Relaxed structures from a DFT study of As on Si's site next to C on Si's site in Si (Fd-3m)

They can include metastable forms and reference structures, such as a clean host or a free molecule. Learned potentials proposed many of the starting structures, and made any amorphous part.

A periodic cell (AsCSi254, charge +1), relaxed in HSE06:
256
Lattice="-10.8781 10.8781 10.8781 10.8781 -10.8781 10.8781 10.8781 10.8781 -10.8781" pbc="T T T"
Si 9.518 9.519 -9.517
Si 10.876 8.157 -8.158
Si 8.158 10.879 -8.156
Si 9.521 6.799 -6.792
Si 6.809 9.518 -6.787
Si 10.882 5.443 -5.43
Si 8.176 8.16 -5.419
Si 13.595 8.157 -5.44
Si 5.439 10.879 -5.438
Si 9.521 4.083 -4.074
Si 6.803 6.797 -4.076
Si 12.243 6.805 -4.066
Si 4.08 9.518 -4.079
Si 6.798 12.242 -4.082
Si 14.957 4.109 -4.047
Si 9.547 9.519 -4.047
Si 5.44 2.719 -2.719
Si 10.882 2.728 -2.714
Si 16.318 2.719 -2.719
Si 8.166 5.444 -2.714
Si 13.601 5.486 -2.67
Si 5.439 8.156 -2.72
Si 10.925 8.162 -2.67
Si 2.72 10.879 -2.72
Si 8.158 10.879 -2.719
Si 5.437 13.616 -2.738
Si 4.079 1.36 -1.36
Si 9.521 1.364 -1.359
Si 14.957 1.36 -1.359
Si 6.803 4.083 -1.359
Si 12.244 4.09 -1.351
Si 17.678 4.076 -1.361
Si 4.078 6.787 -1.371
Si 9.529 6.805 -1.351
Si 1.363 9.516 -1.36
Si 6.798 9.518 -1.359
Si 4.081 12.248 -1.37
Si 9.515 12.239 -1.361
Si 1.358 14.955 -1.359
Si -0.001 0.001 -0.001
Si 5.443 0.004 0.001
Si 10.877 0.001 -0.001
Si 2.717 2.72 0
Si 8.177 2.739 0.002
Si 13.599 2.721 0.003
Si 5.439 5.438 -0.001
Si 10.927 5.488 0.006
Si 2.722 8.152 -0.003
Si 8.16 8.161 0.003
Si 0.005 10.875 0.003
Si 5.438 10.882 -0.004
Si 2.72 13.598 0
Si 2.714 19.032 0.001
Si 4.078 -1.36 1.359
Si 9.518 -1.361 1.359
Si 14.957 -1.359 1.36
Si 1.347 1.371 1.36
Si 6.809 1.37 1.358
Si 12.237 1.36 1.36
Si 17.676 1.36 1.36
Si 4.078 4.079 1.359
Si 9.548 4.109 1.361
Si 14.955 4.084 1.362
Si 1.36 6.798 1.359
Si 6.798 6.799 1.361
Si 12.305 6.866 1.377
Si -1.357 9.518 1.36
Si 4.079 9.518 1.36
Si 9.523 9.517 1.361
Si 1.363 12.238 1.363
Si 6.798 12.238 1.36
Si 4.08 14.957 1.361
Si 1.349 17.667 1.361
Si 10.876 -2.72 2.721
Si 16.32 -2.717 2.726
Si 2.713 0.003 2.717
Si 8.158 0.001 2.718
Si 13.592 -0.001 2.724
Si -0.02 2.737 2.719
Si 5.439 2.72 2.718
Si 10.879 2.721 2.72
Si 16.314 2.721 2.718
Si 2.719 5.437 2.721
Si 8.16 5.44 2.72
Si 13.593 5.44 2.724
Si 0 8.157 2.721
Si 5.438 8.154 2.724
Si 10.878 8.154 2.724
Si -2.718 10.86 2.735
Si 2.722 10.882 2.726
Si 8.16 10.876 2.717
Si 0 13.596 2.723
Si 5.439 13.598 2.722
Si -2.722 16.318 2.723
Si 2.718 16.316 2.72
Si 4.08 -4.08 4.079
Si 14.958 -4.079 4.08
Si 1.358 -1.359 4.079
Si 6.799 -1.363 4.076
Si 12.228 -1.36 4.089
Si -1.364 1.365 4.081
Si 4.076 1.36 4.076
Si 9.515 1.359 4.08
Si 14.956 1.36 4.079
Si 1.353 4.083 4.079
Si 6.798 4.077 4.08
Si 12.235 4.078 4.082
Si -1.374 6.805 4.073
Si 4.078 6.789 4.089
Si 9.516 6.796 4.082
Si 1.359 9.519 4.08
Si 6.798 9.518 4.079
Si -1.361 12.243 4.084
Si 4.078 12.249 4.091
Si -4.075 14.956 4.084
Si 1.359 14.961 4.086
Si 5.438 -5.44 5.442
Si 8.156 -2.723 5.439
Si 13.596 -2.72 5.441
Si -0.001 0 5.442
Si 5.435 -0.003 5.433
Si -2.726 2.728 5.435
Si 2.716 2.717 5.439
Si 8.158 2.719 5.441
Si 13.597 2.721 5.438
Si -0.01 5.443 5.435
Si 10.876 5.437 5.441
Si -2.769 8.162 5.392
Si 2.718 8.157 5.441
Si 8.16 8.158 5.438
Si 13.593 8.154 5.439
Si -5.437 10.88 5.44
Si -0.003 10.878 5.44
Si 5.439 10.879 5.44
Si -2.719 13.599 5.446
Si -5.44 16.314 5.44
Si 10.862 0.001 5.455
Si 5.439 5.423 5.455
Si 2.72 13.616 5.459
Si 6.803 -4.084 6.8
Si 12.237 -4.086 6.795
Si 4.078 -1.36 6.796
Si 9.494 -1.368 6.822
Si 1.355 1.365 6.8
Si 6.792 1.354 6.795
Si 12.236 1.359 6.801
Si -1.365 4.083 6.795
Si 4.071 4.056 6.822
Si 9.516 4.077 6.801
Si 14.956 4.109 6.769
Si -4.089 6.805 6.788
Si 1.353 6.799 6.795
Si 6.798 6.798 6.801
Si 12.234 6.796 6.801
Si -1.392 9.519 6.77
Si 4.078 9.519 6.799
Si 9.548 9.517 6.769
Si -4.079 12.239 6.802
Si 1.357 12.243 6.802
Si 6.803 12.238 6.796
Si 13.598 -5.459 8.141
Si -0.02 8.16 8.141
Si 8.177 10.877 8.14
Si 8.16 -5.446 8.157
Si 5.42 -2.735 8.156
Si 10.878 -2.722 8.161
Si 2.703 -0.018 8.156
Si 8.126 0.014 8.19
Si -0.008 2.721 8.157
Si 5.453 2.688 8.19
Si 10.876 2.719 8.159
Si -2.726 5.444 8.151
Si 2.716 5.44 8.161
Si 8.158 5.437 8.159
Si 13.597 5.44 8.157
Si -5.442 8.161 8.157
Si 5.439 8.16 8.158
Si 10.879 8.158 8.157
Si -8.157 10.876 8.157
Si -2.72 10.879 8.159
Si 2.717 10.879 8.158
Si 12.235 -6.802 9.514
Si 9.517 -4.083 9.513
Si 6.779 -1.411 9.537
Si 4.028 1.341 9.537
Si 9.521 1.354 9.524
Si -4.08 4.082 9.514
Si 1.355 4.078 9.513
Si 6.793 4.083 9.524
Si -6.8 6.799 9.519
Si -1.364 6.797 9.514
Si 4.076 6.802 9.518
Si 9.515 6.798 9.519
Si -9.519 9.518 9.519
Si -4.08 9.518 9.518
Si 1.347 9.518 9.508
Si 6.809 9.52 9.508
Si 4.081 -4.015 9.6
Si 1.424 -1.357 9.599
Si 8.158 -8.159 10.877
Si 5.441 -5.44 10.876
Si 10.875 -5.44 10.878
Si 8.16 -2.735 10.897
Si -0.002 0.002 10.876
Si -2.72 2.719 10.877
Si 2.704 2.722 10.897
Si 8.126 2.688 10.864
Si -5.439 5.438 10.877
Si -0.001 5.436 10.878
Si 5.435 5.445 10.882
Si 10.861 5.423 10.877
Si -2.72 8.156 10.878
Si 2.713 8.162 10.875
Si 8.158 8.16 10.878
Si 5.443 10.877 10.874
As 5.275 -0.163 11.042
Si 2.904 -2.534 11.074
Si 9.486 -6.77 12.238
Si 6.717 -4.015 12.235
Si 1.423 1.279 12.235
Si -1.331 4.048 12.238
Si 4.078 4.083 12.239
Si 9.494 4.056 12.246
Si -4.069 6.787 12.238
Si 1.358 6.799 12.237
Si 6.799 6.802 12.241
C 4.054 -1.384 12.264
Si 6.779 1.34 12.288
Si 5.243 -2.535 13.413
Si 2.903 -0.196 13.414
Si 8.109 -5.392 13.594
Si 0.046 2.671 13.594
Si 5.42 2.722 13.613
Si -2.702 5.42 13.597
Si 2.717 5.44 13.6
Si -5.436 8.152 13.595
Si 4.061 -4.012 14.891
Si 1.426 -1.377 14.891
Si 6.718 -1.357 14.893
Si 4.081 1.279 14.894
Si 6.79 -6.788 14.951
Si -1.349 1.351 14.951
Si -4.075 4.076 14.959
Si 1.365 4.066 14.952
Si -1.357 6.792 14.957
Si 5.433 -5.39 16.269
Si 0.048 -0.006 16.269
Si -2.712 2.714 16.313
Si 2.723 2.671 16.271
Si 0.004 5.43 16.313
Si 4.079 4.048 17.648
Si 4.077 -1.361 17.672
Si 1.366 1.351 17.666
Si -1.357 4.074 17.674
Si 0.004 2.714 19.029
Si -1.357 1.359 20.392

A periodic cell (AsCSi254, net moment 1 μB), relaxed in HSE06:
256
Lattice="-10.8781 10.8781 10.8781 10.8781 -10.8781 10.8781 10.8781 10.8781 -10.8781" pbc="T T T"
Si 8.16 10.876 -8.156
Si 14.953 6.801 -6.801
Si 6.813 9.515 -6.785
Si 12.236 9.516 -6.798
Si 10.881 5.444 -5.431
Si 8.183 8.159 -5.416
Si 5.445 10.879 -5.436
Si 4.081 4.088 -4.07
Si 9.519 4.08 -4.078
Si 14.958 4.083 -4.075
Si 6.807 6.797 -4.077
Si 12.244 6.804 -4.067
Si 4.083 9.52 -4.079
Si 6.806 12.241 -4.077
Si 9.558 9.516 -4.042
Si 10.881 2.728 -2.715
Si 2.72 5.446 -2.712
Si 8.172 5.446 -2.713
Si 13.604 5.448 -2.71
Si 5.444 8.158 -2.719
Si 10.942 8.171 -2.656
Si 2.721 10.881 -2.721
Si 8.171 10.88 -2.711
Si 5.438 13.62 -2.743
Si 4.084 1.359 -1.36
Si 14.953 1.357 -1.358
Si 20.396 1.354 -1.354
Si 1.365 4.08 -1.354
Si 6.807 4.082 -1.362
Si 12.244 4.092 -1.354
Si 17.687 4.062 -1.369
Si 4.083 6.804 -1.355
Si 9.538 6.808 -1.35
Si 1.362 9.522 -1.358
Si 6.804 9.519 -1.359
Si 4.082 12.252 -1.374
Si 1.36 20.392 -1.36
Si 5.447 0.005 0
Si 16.313 -0.001 0.004
Si 2.724 2.717 0.002
Si 8.183 2.742 0.001
Si 13.598 2.722 0.002
Si 19.039 2.712 0.004
Si 0.007 5.436 0.004
Si 5.444 5.439 0
Si 10.942 5.503 0.013
Si 2.72 8.162 0.004
Si 8.166 8.162 0.004
Si -0.003 10.877 0.002
Si 5.439 10.883 -0.008
Si 2.718 13.6 -0.006
Si 2.714 19.029 0
Si 0.002 21.751 0.002
Si 4.077 -1.358 1.357
Si 14.955 -1.363 1.362
Si 1.358 1.361 1.361
Si 6.813 1.373 1.357
Si 12.236 1.36 1.358
Si 17.675 1.357 1.364
Si 4.083 4.079 1.361
Si 9.558 4.116 1.357
Si 14.963 4.083 1.355
Si 1.362 6.8 1.364
Si 6.804 6.799 1.361
Si 12.348 6.888 1.359
Si 4.082 9.52 1.362
Si 9.527 9.522 1.363
Si 1.359 12.239 1.358
Si 6.799 12.238 1.355
Si 4.078 14.958 1.356
Si 1.346 17.663 1.357
Si -1.36 20.392 1.361
Si 5.435 -2.716 2.718
Si 16.325 -2.72 2.725
Si 2.718 0.001 2.72
Si 8.16 0.003 2.718
Si 13.596 0.001 2.721
Si -0.003 2.722 2.721
Si 5.445 2.722 2.721
Si 10.88 2.723 2.72
Si 16.315 2.722 2.719
Si 2.721 5.437 2.722
Si 8.171 5.447 2.722
Si 13.6 5.442 2.717
Si -0.003 8.16 2.719
Si 5.439 8.151 2.725
Si 10.908 8.179 2.717
Si 2.719 10.879 2.721
Si 8.157 10.877 2.719
Si -0.004 13.596 2.72
Si 5.437 13.595 2.715
Si 2.717 16.316 2.718
Si -0.003 19.03 2.721
Si 9.517 -4.073 4.074
Si 14.962 -4.08 4.079
Si 6.797 -1.356 4.077
Si 12.237 -1.359 4.08
Si -1.362 1.362 4.082
Si 4.081 1.361 4.08
Si 9.516 1.362 4.081
Si 14.959 1.36 4.081
Si 1.358 4.081 4.082
Si 6.806 4.081 4.083
Si 12.24 4.081 4.077
Si -1.373 6.804 4.073
Si 4.082 6.785 4.093
Si 9.538 6.81 4.075
Si 1.359 9.516 4.081
Si 6.799 9.514 4.079
Si -1.362 12.235 4.077
Si 4.078 12.239 4.08
Si 9.498 12.247 4.088
Si 1.357 14.959 4.081
Si 6.793 14.958 4.074
Si -1.362 17.669 4.082
Si 10.872 -5.426 5.445
Si 2.72 -2.718 5.442
Si 8.161 -2.716 5.432
Si 13.602 -2.718 5.437
Si 0.001 0 5.443
Si 5.437 -0.001 5.442
Si 10.876 0.001 5.441
Si -2.725 2.728 5.436
Si 2.719 2.718 5.443
Si 8.154 2.716 5.448
Si 13.597 2.723 5.438
Si -0.009 5.444 5.436
Si 10.88 5.439 5.437
Si -2.784 8.171 5.375
Si 2.718 8.152 5.442
Si 8.162 8.155 5.438
Si -0.004 10.878 5.438
Si 5.437 10.873 5.437
Si -2.719 13.596 5.438
Si 2.718 13.6 5.441
Si 8.145 13.604 5.445
Si -5.436 16.313 5.438
Si 5.435 16.315 5.432
Si 5.438 5.415 5.462
Si 9.519 -6.799 6.799
Si 6.808 -4.089 6.781
Si 12.243 -4.073 6.8
Si 4.085 -1.365 6.803
Si 9.514 -1.361 6.803
Si 1.362 1.357 6.801
Si 6.793 1.353 6.811
Si 12.236 1.362 6.801
Si 4.082 4.04 6.836
Si -1.361 4.08 6.798
Si 9.517 4.078 6.8
Si 14.96 4.116 6.76
Si -4.089 6.808 6.779
Si 1.356 6.791 6.801
Si 6.801 6.79 6.802
Si 12.242 6.81 6.78
Si -1.397 9.516 6.76
Si 4.078 9.514 6.799
Si 9.509 9.516 6.808
Si -4.091 12.233 6.78
Si 1.357 12.24 6.801
Si 6.793 12.232 6.8
Si 5.457 -2.738 8.142
Si -2.726 5.446 8.145
Si 13.595 5.447 8.146
Si -0.023 8.159 8.135
Si -2.728 10.88 8.146
Si 10.872 -8.153 8.172
Si 8.162 -5.443 8.155
Si 10.885 -2.716 8.156
Si 2.721 -0.002 8.162
Si 8.149 -0.008 8.168
Si 0.001 2.718 8.158
Si 5.426 2.656 8.222
Si 10.869 2.716 8.164
Si 2.717 5.426 8.167
Si 8.152 5.425 8.165
Si -5.443 8.162 8.151
Si 5.439 8.154 8.159
Si 10.879 8.155 8.155
Si -8.158 10.877 8.16
Si 2.717 10.876 8.157
Si 8.151 10.877 8.166
Si -5.435 13.597 8.155
Si 5.435 13.591 8.156
Si 4.107 -4.077 9.521
Si 9.536 -4.089 9.509
Si 6.796 -1.388 9.521
Si -1.341 1.355 9.53
Si 9.506 1.353 9.524
Si -4.077 4.082 9.51
Si 1.364 4.06 9.53
Si 6.789 4.059 9.528
Si 12.234 4.081 9.511
Si -6.8 6.799 9.513
Si -1.363 6.797 9.51
Si 4.078 6.793 9.519
Si 9.515 6.79 9.517
Si -4.08 9.519 9.513
Si 1.346 9.516 9.504
Si 6.793 9.514 9.524
Si -1.362 12.241 9.511
Si 1.47 -1.361 9.608
Si 4.08 1.25 9.608
Si 5.457 -5.456 10.86
Si 8.176 -2.738 10.86
Si 0.03 -0.003 10.899
Si -2.716 2.718 10.874
Si 2.722 2.689 10.899
Si 8.095 2.656 10.891
Si -5.439 5.439 10.873
Si 0.001 5.435 10.874
Si 5.435 5.432 10.882
Si 10.855 5.415 10.879
Si -2.72 8.159 10.873
Si 2.714 8.159 10.87
Si 8.158 8.154 10.878
Si -0.003 10.88 10.872
Si 2.997 -2.602 10.996
Si 5.321 -0.277 10.996
C 4.4 -1.681 11.917
Si 9.514 -6.795 12.237
Si 6.796 -4.077 12.21
Si 9.514 -1.365 12.233
Si 6.709 1.249 12.237
Si 9.481 4.04 12.235
Si -1.369 4.088 12.236
Si 4.076 4.07 12.241
Si -4.085 6.804 12.234
Si 1.36 6.798 12.233
Si 6.798 6.793 12.239
Si -1.36 9.52 12.234
Si 1.333 1.386 12.285
Si 5.321 -2.601 13.32
As 2.772 -0.054 13.545
Si 8.149 -5.43 13.59
Si 8.156 -0.002 13.596
Si -0.024 2.743 13.625
Si 5.418 2.689 13.595
Si -2.727 5.446 13.597
Si 2.72 5.44 13.597
Si 8.15 5.426 13.6
Si 0.002 8.16 13.593
Si 4.08 -3.99 14.847
Si 6.709 -1.361 14.847
Si 6.793 -6.786 14.951
Si 1.332 -1.313 14.985
Si 4.032 1.386 14.984
Si 1.351 4.099 14.966
Si 6.787 4.06 14.953
Si 5.426 -5.375 16.254
Si 2.722 -2.699 16.287
Si -0.024 0.026 16.341
Si 5.418 -0.003 16.287
Si 2.693 2.743 16.341
Si 4.076 -1.357 17.668
Si 1.351 1.368 17.697

A periodic cell (AsCSi254, charge -1), relaxed in HSE06:
256
Lattice="-10.8781 10.8781 10.8781 10.8781 -10.8781 10.8781 10.8781 10.8781 -10.8781" pbc="T T T"
Si 9.517 9.514 -9.516
Si 8.16 10.877 -8.154
Si 14.951 6.802 -6.799
Si 6.813 9.515 -6.783
Si 12.236 9.515 -6.795
Si 10.88 5.445 -5.429
Si 8.184 8.16 -5.413
Si 5.446 10.881 -5.435
Si 4.078 4.099 -4.059
Si 9.517 4.079 -4.079
Si 6.807 6.797 -4.075
Si 12.244 6.802 -4.064
Si 4.083 9.521 -4.078
Si 6.809 12.24 -4.074
Si 9.563 9.513 -4.037
Si 10.88 2.729 -2.713
Si 8.175 5.448 -2.71
Si 13.609 5.432 -2.727
Si 2.721 5.454 -2.705
Si 5.445 8.161 -2.717
Si 2.72 10.882 -2.721
Si 8.176 10.881 -2.707
Si 5.437 13.623 -2.745
Si 10.952 8.176 -2.646
Si 4.083 1.361 -1.361
Si 14.951 1.36 -1.356
Si 20.393 1.355 -1.351
Si 1.365 4.083 -1.351
Si 6.807 4.084 -1.361
Si 12.244 4.094 -1.357
Si 17.683 4.064 -1.366
Si 1.36 9.525 -1.356
Si 6.807 9.52 -1.357
Si 4.082 12.253 -1.374
Si 4.083 6.809 -1.349
Si 9.543 6.81 -1.348
Si 5.446 0.006 -0.001
Si 16.311 0.001 0.007
Si 2.725 2.718 0.003
Si 8.184 2.745 0.002
Si 13.598 2.727 0.003
Si 19.038 2.713 0.005
Si 0.006 5.437 0.005
Si 5.445 5.442 0.002
Si 10.952 5.512 0.017
Si 2.719 8.165 0.006
Si 8.171 8.165 0.007
Si 5.439 10.884 -0.007
Si 2.716 13.601 -0.007
Si 2.713 19.029 0
Si 0.002 21.751 0.003
Si 12.362 6.911 1.349
Si 4.077 -1.357 1.357
Si 9.517 -1.357 1.356
Si 14.955 -1.363 1.363
Si 1.364 1.356 1.362
Si 6.813 1.375 1.357
Si 12.236 1.363 1.357
Si 17.674 1.36 1.366
Si -1.352 4.071 1.361
Si 4.083 4.081 1.363
Si 9.563 4.121 1.354
Si 14.963 4.091 1.354
Si 1.36 6.802 1.366
Si 6.807 6.802 1.362
Si 4.082 9.521 1.362
Si 9.534 9.525 1.366
Si 1.356 12.239 1.357
Si 6.8 12.239 1.356
Si 4.076 14.959 1.356
Si 1.344 17.662 1.357
Si 5.433 -2.713 2.72
Si 16.324 -2.72 2.726
Si 2.721 -0.002 2.723
Si 8.16 0.004 2.719
Si 13.599 0.003 2.718
Si 0.005 2.714 2.722
Si 5.446 2.723 2.723
Si 10.881 2.728 2.72
Si 16.314 2.727 2.719
Si 2.72 5.438 2.724
Si 8.176 5.451 2.723
Si 13.6 5.456 2.716
Si -0.008 8.161 2.719
Si 5.439 8.151 2.726
Si 10.919 8.188 2.722
Si 2.716 10.876 2.718
Si 8.159 10.879 2.72
Si -0.008 13.595 2.72
Si 5.436 13.596 2.714
Si 2.715 16.316 2.719
Si -0.004 19.03 2.723
Si 9.515 -4.071 4.074
Si 14.961 -4.081 4.08
Si 6.795 -1.353 4.079
Si 12.242 -1.358 4.075
Si -1.361 1.361 4.085
Si 4.082 1.361 4.083
Si 9.517 1.365 4.081
Si 14.96 1.363 4.081
Si 1.358 4.08 4.085
Si 6.809 4.084 4.082
Si 12.244 4.089 4.073
Si -1.375 6.802 4.072
Si 4.082 6.784 4.095
Si 9.543 6.817 4.073
Si 1.356 9.515 4.081
Si 6.8 9.515 4.081
Si -1.369 12.231 4.073
Si 4.077 12.234 4.075
Si 9.494 12.251 4.093
Si 1.354 14.958 4.081
Si 6.79 14.961 4.074
Si -1.365 17.666 4.082
Si 10.869 -5.421 5.448
Si 2.72 -2.717 5.447
Si 8.16 -2.715 5.433
Si 13.603 -2.717 5.437
Si 0.003 0 5.447
Si 5.436 -0.001 5.447
Si 10.884 0.003 5.433
Si -2.726 2.729 5.437
Si 2.719 2.717 5.447
Si 8.152 2.717 5.449
Si 13.597 2.728 5.436
Si -0.01 5.445 5.437
Si 10.881 5.441 5.437
Si -2.793 8.176 5.365
Si 2.716 8.152 5.443
Si 8.162 8.154 5.44
Si -0.009 10.878 5.436
Si 5.436 10.873 5.437
Si -2.722 13.595 5.437
Si 2.716 13.592 5.433
Si 8.141 13.606 5.448
Si -5.435 16.313 5.44
Si 5.434 16.315 5.433
Si 5.437 5.413 5.465
Si 10.839 10.906 5.478
Si 9.516 -6.797 6.801
Si 6.805 -4.085 6.784
Si 12.243 -4.071 6.802
Si 4.085 -1.366 6.811
Si 9.526 -1.359 6.791
Si 1.366 1.353 6.808
Si 6.795 1.353 6.814
Si 12.236 1.365 6.8
Si 4.085 4.035 6.841
Si -1.36 4.079 6.801
Si 9.518 4.081 6.799
Si 14.963 4.121 6.755
Si -4.091 6.81 6.774
Si 1.357 6.788 6.804
Si 6.8 6.79 6.803
Si 12.244 6.817 6.774
Si -1.403 9.512 6.754
Si 4.076 9.514 6.801
Si 9.498 9.519 6.819
Si -4.098 12.231 6.774
Si 1.354 12.239 6.8
Si 6.79 12.233 6.802
Si 4.078 14.949 6.791
Si 5.458 -2.739 8.15
Si -2.729 5.448 8.143
Si 13.594 5.451 8.142
Si -5.446 8.165 8.146
Si -0.026 8.16 8.133
Si -2.732 10.881 8.141
Si 10.869 -8.15 8.176
Si 8.16 -5.44 8.157
Si 10.884 -2.715 8.157
Si 2.722 -0.003 8.176
Si 8.165 -0.012 8.152
Si 5.421 2.645 8.232
Si 0.002 2.717 8.161
Si 10.868 2.717 8.165
Si 2.716 5.421 8.171
Si 8.149 5.423 8.168
Si 5.437 8.152 8.161
Si 10.877 8.154 8.155
Si -8.159 10.879 8.158
Si 2.715 10.878 8.158
Si 8.144 10.876 8.174
Si -5.435 13.599 8.155
Si 5.434 13.591 8.157
Si 4.095 -4.091 9.507
Si 9.533 -4.086 9.512
Si 6.809 -1.376 9.508
Si -1.335 1.353 9.537
Si 9.503 1.353 9.522
Si -4.078 4.084 9.51
Si 1.366 4.054 9.537
Si 6.787 4.054 9.53
Si 12.235 4.084 9.508
Si -6.801 6.802 9.51
Si -1.364 6.797 9.51
Si 4.077 6.79 9.521
Si 9.514 6.79 9.517
Si -4.083 9.52 9.51
Si 1.344 9.515 9.504
Si 6.788 9.515 9.529
Si 12.237 9.515 9.517
Si -1.365 12.24 9.508
Si 1.484 -1.371 9.63
Si 4.09 1.235 9.63
Si 5.458 -5.448 10.859
Si 8.167 -2.739 10.859
Si 0.041 0.003 10.908
Si 10.87 -0.001 10.881
Si 8.085 2.645 10.896
Si -2.716 2.721 10.874
Si 2.717 2.678 10.908
Si -5.441 5.442 10.872
Si -0.001 5.435 10.874
Si 5.432 5.426 10.885
Si 10.852 5.413 10.88
Si -2.722 8.161 10.872
Si 2.713 8.158 10.871
Si 8.156 8.152 10.881
Si -0.004 10.881 10.871
Si 3.054 -2.607 10.991
Si 5.326 -0.335 10.991
C 4.498 -1.78 11.818
Si 6.809 -4.09 12.222
Si 9.506 -1.366 12.232
Si 6.686 1.235 12.227
Si 9.476 4.035 12.232
Si -1.38 4.099 12.239
Si 4.073 4.063 12.244
Si -4.09 6.809 12.234
Si 1.359 6.797 12.234
Si 6.796 6.79 12.24
Si 1.319 1.4 12.312
Si 5.325 -2.606 13.263
Si 8.165 -5.446 13.586
As 2.75 -0.031 13.568
Si 8.142 -0.003 13.595
Si 5.409 2.678 13.601
Si -0.039 2.758 13.626
Si 2.719 5.438 13.598
Si 8.146 5.421 13.601
Si -2.734 5.453 13.596
Si 0.002 8.161 13.592
Si 4.09 -3.967 14.833
Si 6.686 -1.37 14.833
Si 6.795 -6.784 14.951
Si 1.318 -1.287 14.999
Si 4.005 1.4 14.998
Si 1.346 4.103 14.971
Si 6.78 4.054 14.951
Si 5.421 -5.366 16.243
Si 2.716 -2.69 16.276
Si 5.409 0.003 16.276
Si 2.691 2.758 16.356
Si 4.073 -1.353 17.661
Si 1.346 1.373 17.701
